Relaxed surfaces of FeF3 (P6322)

Miller indices refer to the conventional cell with roughly a = 4.9 Å, c = 4.4 Å. A slab's termination, or an adsorbate's site, needn't be the most stable one. Unless it was free, the lattice is the bulk crystal's, which may come from another functional.

A (10-11) slab (48 F and 16 Fe atoms), relaxed in r2SCAN+U:
64
Lattice="4.8658 0 0 0 12.471 0 0 0 26.5642" pbc="T T F"
F 1.67 0.088 7.031
F 1.346 3.083 6.973
F 3.874 9.105 7.015
F 4.024 11.509 8.199
F 1.521 5.352 8.265
Fe 2.329 3.509 8.363
Fe 4.778 9.768 8.381
F 3.138 1.806 8.596
F 3.954 4.562 8.572
F 0.605 7.862 8.602
Fe 2.379 12.421 8.642
F 1.587 10.546 8.815
Fe 0.045 6.154 9.096
F 0.862 0.706 9.668
F 3.276 6.856 9.826
F 1.668 3.469 10.17
F 4.129 9.565 10.185
F 3.244 12.371 10.517
F 0.834 6.073 10.796
F 3.934 2.404 11.242
Fe 4.789 0.64 11.319
F 1.542 8.568 11.307
Fe 2.442 6.875 11.61
F 0.644 11.313 11.646
F 3.108 5.062 11.747
Fe 2.374 3.26 11.991
Fe 4.86 9.539 11.981
F 1.479 1.573 12.116
F 3.998 7.801 12.232
F 0.837 4.082 12.853
F 3.295 10.278 12.851
F 4.158 0.536 13.187
F 1.725 6.782 13.376
F 3.27 3.236 13.709
F 0.862 9.511 13.714
F 1.564 11.988 14.332
F 3.912 5.745 14.447
Fe 4.806 4.058 14.571
Fe 2.427 10.25 14.583
F 0.675 2.256 14.816
F 3.077 8.475 14.917
Fe 0.008 0.443 14.953
Fe 2.356 6.678 15.244
F 1.502 4.913 15.32
F 3.975 11.221 15.256
F 3.266 1.246 15.767
F 0.811 7.418 16.046
F 4.101 3.849 16.393
F 1.698 10.224 16.38
F 0.843 0.462 16.738
F 3.295 6.612 16.895
Fe 2.478 1.164 17.467
F 4.022 9.243 17.75
Fe 4.812 7.367 17.921
F 1.522 2.756 17.99
F 0.706 5.512 17.966
F 3.035 11.927 17.962
Fe 4.762 3.81 18.2
Fe 2.347 10.02 18.185
F 3.954 1.966 18.298
F 1.592 8.28 18.364
F 4.102 7.229 19.531
F 3.778 4.235 19.589
F 1.451 10.679 19.558

A (11-22) slab (42 F and 14 Fe atoms), relaxed in r2SCAN+U with the first 22 atoms held:
56
Lattice="6.6933 0 0 0 8.4279 0 0 0 25.8343" pbc="T T F"
F 5.178 2.701 10.647
F 5.178 5.727 10.647
F 5.042 0 10.776
F 0.698 4.214 11.718
F 0.562 1.513 11.846
F 0.562 6.915 11.846
Fe 5.332 1.405 12.082
Fe 1.986 2.809 12.082
F 3.41 1.513 12.317
F 3.41 6.915 12.317
F 3.273 4.214 12.446
F 5.623 0 13.388
F 5.486 2.701 13.517
F 5.486 5.727 13.517
Fe 3.564 5.619 13.752
Fe 0.217 7.023 13.752
F 1.641 2.701 13.988
F 1.641 5.727 13.988
F 1.505 0 14.117
F 3.854 4.214 15.059
F 3.718 1.513 15.188
F 3.718 6.915 15.188
F 1.897 5.701 6.51
F 2.05 0.093 7.301
F 2.052 2.928 7.395
F 4.761 3.952 7.695
Fe 2.091 6.745 7.884
F 4.165 1.462 8.496
F 3.917 6.808 8.486
Fe 2.219 1.607 8.555
F 0.247 1.488 8.744
Fe 5.549 2.784 8.755
F 0.436 6.758 8.862
F 0.199 4.151 9.2
F 2.446 8.361 9.891
F 2.335 5.715 10.074
F 2.35 2.671 10.203
Fe 0.376 5.591 10.422
Fe 3.767 7.061 10.421
Fe 1.815 1.456 15.446
Fe 5.122 2.837 15.443
F 6.523 6.834 15.615
F 6.452 1.264 15.867
F 6.357 4.203 15.922
F 2.025 8.4 16.699
F 1.767 2.634 16.79
Fe 3.283 7.022 17.013
F 1.906 5.79 17.162
F 4.925 2.443 17.319
Fe 6.615 5.666 17.267
F 4.64 5.799 17.419
Fe 5.955 0.872 17.873
F 4.25 8.378 17.943
F 6.66 7.52 18.047
F 0.022 4.689 18.727
F 6.646 1.519 19.335
